Relaxed crystal structures

Ba2PtO3 (Imm2), relaxed in r2SCAN:
{"group": "Imm2", "cell": {"a": 4.053, "b": 13.327, "c": 3.925}, "sites": [["Ba", "4d", 0, 0.3543, 0], ["Pt", "2a", 0, 0, 0.0272], ["O", "2b", 0, 0.5, 0.4638], ["O", "4d", 0, 0.1553, 0.0189]]}
